Relaxed structures: Ta3MoS6Se2

One point defect at a time was put into Ta3MoS6Se2: Ta vacancy (next to 4 S and 2 Se); Se interstitial; N interstitial. The perfect cell has 24 atoms. Its lattice was held, and the atoms relaxed.

A neutral Ta vacancy (next to 4 S and 2 Se) in Ta3MoS6Se2 (Imm2), 24-atom cell, relaxed in r2SCAN+D3(BJ):
23
Lattice="-6.6379 0 0 3.3189 0 5.7582 -1.6595 12.2568 2.8791" pbc="T T T"
Ta -3.317 0 0.009
S -4.877 1.62 0.924
S -1.755 1.618 0.923
S -6.624 4.609 1.838
S -3.336 4.556 1.84
S -6.638 7.671 1.839
S -3.322 7.703 1.824
Mo -5.003 0 2.551
Mo -1.632 0 2.554
Ta -4.942 6.147 2.82
Ta -1.699 6.123 2.773
Se 0 1.633 3.664
S -6.536 10.637 3.803
S -3.415 10.639 3.802
Se -3.318 1.192 4.056
S -4.981 4.554 4.703
S -1.659 4.586 4.718
S -1.646 7.648 4.717
S -4.995 7.701 4.719
Ta -3.358 6.133 5.652
Ta 0.037 6.11 5.699
Se -1.659 10.624 6.543
Se -4.978 11.065 6.935

A neutral Ta vacancy (next to 4 S and 2 Se) in Ta3MoS6Se2 (Imm2), 24-atom cell, relaxed in rVV10:
23
Lattice="-6.7246 0 0 3.3623 0 5.8375 -1.6811 12.3246 2.9188" pbc="T T T"
Ta -3.359 0 0.017
S -4.954 1.636 0.937
S -1.763 1.635 0.935
S -3.36 7.752 1.845
S -6.716 4.613 1.857
S -3.377 4.572 1.864
S -6.732 7.737 1.858
Mo -5.086 0 2.597
Mo -1.633 0 2.599
Ta -5.022 6.183 2.846
Ta -1.709 6.156 2.816
Se 0.002 1.674 3.741
S -6.635 10.688 3.856
S -3.444 10.689 3.854
Se -3.36 1.232 4.098
S -5.042 4.572 4.764
S -1.689 4.588 4.776
S -1.672 7.711 4.776
S -5.058 7.753 4.782
Ta -3.39 6.169 5.735
Ta 0.022 6.141 5.765
Se -1.679 10.651 6.66
Se -5.041 11.093 7.017

A neutral Se interstitial in Ta3MoS6Se2 (Imm2), 24-atom cell, relaxed in r2SCAN+D3(BJ):
25
Lattice="-6.6379 0 0 3.3189 0 5.7582 -1.6595 12.2568 2.8791" pbc="T T T"
S -4.977 1.427 0.933
S -1.661 1.363 0.93
S -6.513 4.722 1.732
S -3.448 4.721 1.73
Se -1.656 3.474 2.715
Ta -1.661 6.221 2.775
Ta -4.977 6.266 2.867
Ta -5.007 12.095 2.914
Ta -1.631 12.099 2.917
Se -3.346 1.472 3.805
Se 0.029 1.471 3.805
S -6.64 10.549 3.822
S -3.317 10.578 3.825
S -4.979 4.635 4.698
S -1.659 7.77 4.681
S -4.978 7.869 4.693
S -1.66 4.721 4.843
Ta -3.388 6.269 5.604
Ta 0.068 6.269 5.606
Mo -6.638 12.114 5.65
Mo -3.318 12.101 5.695
Se -4.985 10.487 6.675
Se -1.653 10.481 6.671
S -3.322 7.76 7.578
S 0.002 7.762 7.578

A neutral Se interstitial in Ta3MoS6Se2 (Imm2), 24-atom cell, relaxed in rVV10:
25
Lattice="-6.7246 0 0 3.3623 0 5.8375 -1.6811 12.3246 2.9188" pbc="T T T"
S -5.045 1.444 0.938
S -1.686 1.364 0.926
S -6.584 4.757 1.756
S -3.495 4.756 1.757
Se -1.685 3.464 2.743
Ta -1.677 6.262 2.821
Ta -5.041 6.319 2.916
Ta -5.081 12.148 2.951
Ta -1.65 12.151 2.955
Se -3.405 1.486 3.858
Se 0.036 1.486 3.858
S -6.73 10.575 3.868
S -3.364 10.61 3.871
S -1.678 7.841 4.748
S -5.039 4.662 4.77
S -5.038 7.941 4.765
S -1.678 4.75 4.925
Ta -3.423 6.32 5.689
Ta 0.069 6.32 5.688
Mo -6.728 12.167 5.714
Mo -3.365 12.156 5.766
Se -5.053 10.515 6.763
Se -1.678 10.508 6.757
S -3.363 7.831 7.691
S 0.007 7.829 7.691

A neutral N interstitial in Ta3MoS6Se2 (Imm2), 24-atom cell, relaxed in r2SCAN+D3(BJ):
25
Lattice="-6.6379 0 0 3.3189 0 5.7582 -1.6595 12.2568 2.8791" pbc="T T T"
S -1.662 1.506 0.882
S -4.953 1.56 0.886
S -0.398 3.956 1.584
S -3.42 4.696 1.886
S -3.135 7.792 1.856
S -6.594 7.899 1.86
N -6.278 5.332 2.036
Mo -4.956 0.012 2.726
Ta -1.521 6.059 2.679
Mo -1.637 0.004 2.769
Ta -4.859 6.438 2.856
Se -3.302 1.653 3.749
Se 0.036 1.625 3.753
S -6.628 10.681 3.778
S -3.295 10.719 3.776
S -4.975 4.702 4.595
S -1.612 7.577 4.728
S -1.567 4.602 4.765
S -4.864 7.796 4.848
Ta -3.272 0 5.744
Ta 0.106 6.184 5.729
Ta -3.341 6.071 5.839
Se -4.966 10.646 6.623
Se -1.623 10.616 6.609
Ta -1.678 12.223 8.625

A neutral N interstitial in Ta3MoS6Se2 (Imm2), 24-atom cell, relaxed in rVV10:
25
Lattice="-6.7246 0 0 3.3623 0 5.8375 -1.6811 12.3246 2.9188" pbc="T T T"
S -1.69 1.524 0.89
S -5.019 1.573 0.898
S -0.397 3.96 1.607
S -3.458 4.707 1.91
S -3.178 7.853 1.884
S -6.675 7.962 1.888
N -6.362 5.362 2.061
Ta -1.545 6.102 2.722
Mo -5.022 0.01 2.772
Mo -1.661 0 2.803
Ta -4.917 6.471 2.897
Se -3.344 1.687 3.803
Se 0.032 1.657 3.807
S -6.719 10.726 3.832
S -3.34 10.754 3.826
S -5.037 4.714 4.664
S -1.586 4.623 4.83
S -1.629 7.643 4.794
S -4.927 7.858 4.91
Ta 0.11 6.224 5.808
Ta -3.38 6.116 5.912
Se -1.649 10.645 6.7
Se -5.03 10.677 6.716
Ta -5.006 12.319 8.738
Ta -1.695 12.281 8.741
